Relaxed structures from a DFT study of CCHCHCHC(C)CHC adsorbed on Ru(0001)

They can include metastable forms and reference structures, such as a clean host or a free molecule. Learned potentials proposed many of the starting structures, and made any amorphous part.

A slab (C8H4Ru64), relaxed in rev-vdW-DF2 with the first 32 atoms held:
76
Lattice="10.8425 0 0 -5.4212 9.3898 0 0 0 25" pbc="T T F"
Ru 0 1.565 6
Ru 2.711 1.565 6
Ru 5.421 1.565 6
Ru 8.132 1.565 6
Ru -1.355 3.912 6
Ru 1.355 3.912 6
Ru 4.066 3.912 6
Ru 6.777 3.912 6
Ru -2.711 6.26 6
Ru 0 6.26 6
Ru 2.711 6.26 6
Ru 5.421 6.26 6
Ru -4.066 8.607 6
Ru -1.355 8.607 6
Ru 1.355 8.607 6
Ru 4.066 8.607 6
Ru 1.355 0.783 8.138
Ru 4.066 0.783 8.138
Ru 6.777 0.783 8.138
Ru 9.487 0.783 8.138
Ru 0 3.13 8.138
Ru 2.711 3.13 8.138
Ru 5.421 3.13 8.138
Ru 8.132 3.13 8.138
Ru -1.355 5.477 8.138
Ru 1.355 5.477 8.138
Ru 4.066 5.477 8.138
Ru 6.777 5.477 8.138
Ru -2.711 7.825 8.138
Ru 0 7.825 8.138
Ru 2.711 7.825 8.138
Ru 5.421 7.825 8.138
Ru -2.687 6.259 10.248
Ru -1.323 8.62 10.227
Ru 0.01 1.563 10.3
Ru 2.697 1.554 10.277
Ru 5.434 1.573 10.27
Ru 8.121 1.559 10.277
Ru -1.345 3.911 10.263
Ru 1.349 3.908 10.272
Ru 4.071 3.903 10.276
Ru 6.793 3.908 10.284
Ru 5.405 6.249 10.267
Ru -0.001 6.258 10.265
Ru 2.722 6.26 10.266
Ru -4.059 8.607 10.25
Ru 1.368 8.603 10.273
Ru 4.072 8.604 10.276
Ru 4.093 0.796 12.322
Ru 6.761 0.753 12.329
Ru 9.453 0.755 12.327
Ru 2.673 3.103 12.34
Ru 5.393 3.125 12.337
Ru 4.028 5.443 12.324
Ru 1.371 5.498 12.327
Ru 0.027 7.833 12.326
Ru 2.7 7.822 12.327
Ru 0.032 3.097 12.439
Ru 8.059 3.058 12.392
Ru 6.689 5.451 12.37
Ru 5.361 7.768 12.395
Ru -2.653 7.889 12.361
Ru 1.329 0.798 12.471
Ru -1.336 5.486 12.482
C -2.694 6.353 13.603
C -1.375 3.895 13.676
C -4.052 8.554 13.677
C 7.086 6.288 14.557
C 6.291 7.543 14.553
C 8.646 3.381 14.716
H 8.968 2.41 15.115
H 5.542 7.725 15.331
C 6.885 5.17 15.428
C 7.576 3.968 15.479
H 6.058 5.268 16.137
H 7.2 3.282 16.244

A slab (C8H4Ru64), relaxed in rev-vdW-DF2 with the first 32 atoms held:
76
Lattice="10.8425 0 0 -5.4212 9.3898 0 0 0 25" pbc="T T F"
Ru 0 1.565 6
Ru 2.711 1.565 6
Ru 5.421 1.565 6
Ru 8.132 1.565 6
Ru -1.355 3.912 6
Ru 1.355 3.912 6
Ru 4.066 3.912 6
Ru 6.777 3.912 6
Ru -2.711 6.26 6
Ru 0 6.26 6
Ru 2.711 6.26 6
Ru 5.421 6.26 6
Ru -4.066 8.607 6
Ru -1.355 8.607 6
Ru 1.355 8.607 6
Ru 4.066 8.607 6
Ru 1.355 0.783 8.138
Ru 4.066 0.783 8.138
Ru 6.777 0.783 8.138
Ru 9.487 0.783 8.138
Ru 0 3.13 8.138
Ru 2.711 3.13 8.138
Ru 5.421 3.13 8.138
Ru 8.132 3.13 8.138
Ru -1.355 5.477 8.138
Ru 1.355 5.477 8.138
Ru 4.066 5.477 8.138
Ru 6.777 5.477 8.138
Ru -2.711 7.825 8.138
Ru 0 7.825 8.138
Ru 2.711 7.825 8.138
Ru 5.421 7.825 8.138
Ru 2.705 6.256 10.238
Ru 1.333 8.619 10.247
Ru 4.057 8.616 10.245
Ru 2.73 1.549 10.289
Ru 8.139 1.547 10.272
Ru -0.004 1.55 10.283
Ru 5.427 1.557 10.255
Ru -1.342 3.905 10.272
Ru 1.357 3.921 10.29
Ru 4.066 3.909 10.274
Ru 6.792 3.913 10.261
Ru 0.016 6.236 10.276
Ru -2.7 6.258 10.275
Ru 5.438 6.256 10.261
Ru -4.057 8.611 10.272
Ru -1.364 8.606 10.273
Ru 1.395 0.786 12.336
Ru -0.006 3.114 12.34
Ru 2.672 3.097 12.336
Ru 8.188 3.127 12.323
Ru -1.329 5.456 12.335
Ru 6.845 5.474 12.32
Ru -2.707 7.824 12.336
Ru -0.033 7.795 12.32
Ru 3.981 0.723 12.418
Ru 6.784 0.751 12.413
Ru 5.442 3.147 12.372
Ru 1.329 5.438 12.435
Ru 4.172 5.461 12.399
Ru 5.466 7.791 12.38
Ru 2.647 7.858 12.382
Ru 9.475 0.793 12.452
C 2.692 6.278 13.642
C 5.362 1.489 13.654
C 4.018 8.584 13.677
H 3.297 3.335 14.442
C 4.36 3.661 14.371
C 3.91 6.262 14.437
C 5.408 2.657 14.487
C 4.598 7.593 14.514
C 4.695 5.065 14.577
H 5.734 5.232 14.896
H 6.299 2.885 15.084
H 5.327 7.795 15.306

A slab (C8H4Ru64), relaxed in rev-vdW-DF2 with the first 32 atoms held:
76
Lattice="10.8425 0 0 -5.4212 9.3898 0 0 0 25" pbc="T T F"
Ru 0 1.565 6
Ru 2.711 1.565 6
Ru 5.421 1.565 6
Ru 8.132 1.565 6
Ru -1.355 3.912 6
Ru 1.355 3.912 6
Ru 4.066 3.912 6
Ru 6.777 3.912 6
Ru -2.711 6.26 6
Ru 0 6.26 6
Ru 2.711 6.26 6
Ru 5.421 6.26 6
Ru -4.066 8.607 6
Ru -1.355 8.607 6
Ru 1.355 8.607 6
Ru 4.066 8.607 6
Ru 1.355 0.783 8.138
Ru 4.066 0.783 8.138
Ru 6.777 0.783 8.138
Ru 9.487 0.783 8.138
Ru 0 3.13 8.138
Ru 2.711 3.13 8.138
Ru 5.421 3.13 8.138
Ru 8.132 3.13 8.138
Ru -1.355 5.477 8.138
Ru 1.355 5.477 8.138
Ru 4.066 5.477 8.138
Ru 6.777 5.477 8.138
Ru -2.711 7.825 8.138
Ru 0 7.825 8.138
Ru 2.711 7.825 8.138
Ru 5.421 7.825 8.138
Ru 5.427 6.249 10.25
Ru -4.059 8.612 10.239
Ru 4.047 8.608 10.231
Ru 0.016 1.557 10.264
Ru 2.712 1.559 10.27
Ru 5.434 1.561 10.287
Ru 8.125 1.569 10.269
Ru -1.348 3.915 10.265
Ru 1.368 3.906 10.268
Ru 4.073 3.925 10.283
Ru 6.78 3.908 10.268
Ru -2.713 6.24 10.303
Ru 0.013 6.259 10.27
Ru 2.723 6.253 10.272
Ru -1.355 8.602 10.286
Ru 1.348 8.601 10.27
Ru 6.787 0.734 12.325
Ru 4.095 0.788 12.332
Ru 9.46 0.787 12.314
Ru 0.003 3.113 12.332
Ru 2.716 3.13 12.34
Ru -1.281 5.481 12.336
Ru 1.38 5.457 12.33
Ru -0.002 7.82 12.327
Ru 2.684 7.846 12.326
Ru 5.369 7.861 12.35
Ru 1.372 0.843 12.423
Ru 5.349 3.058 12.392
Ru 8.223 3.056 12.38
Ru 4.043 5.489 12.449
Ru -2.67 7.778 12.406
Ru 6.832 5.455 12.527
C 6.834 3.744 13.619
C -4.123 8.663 13.631
C 5.391 6.375 13.673
C -3.624 7.733 14.571
C 6.458 6.47 14.662
C 6.44 3.407 14.923
H 6.4 2.343 15.176
H -2.892 7.982 15.347
C 6.507 5.686 15.867
C 6.319 4.331 15.987
H 6.692 6.254 16.785
H 6.21 3.914 16.991
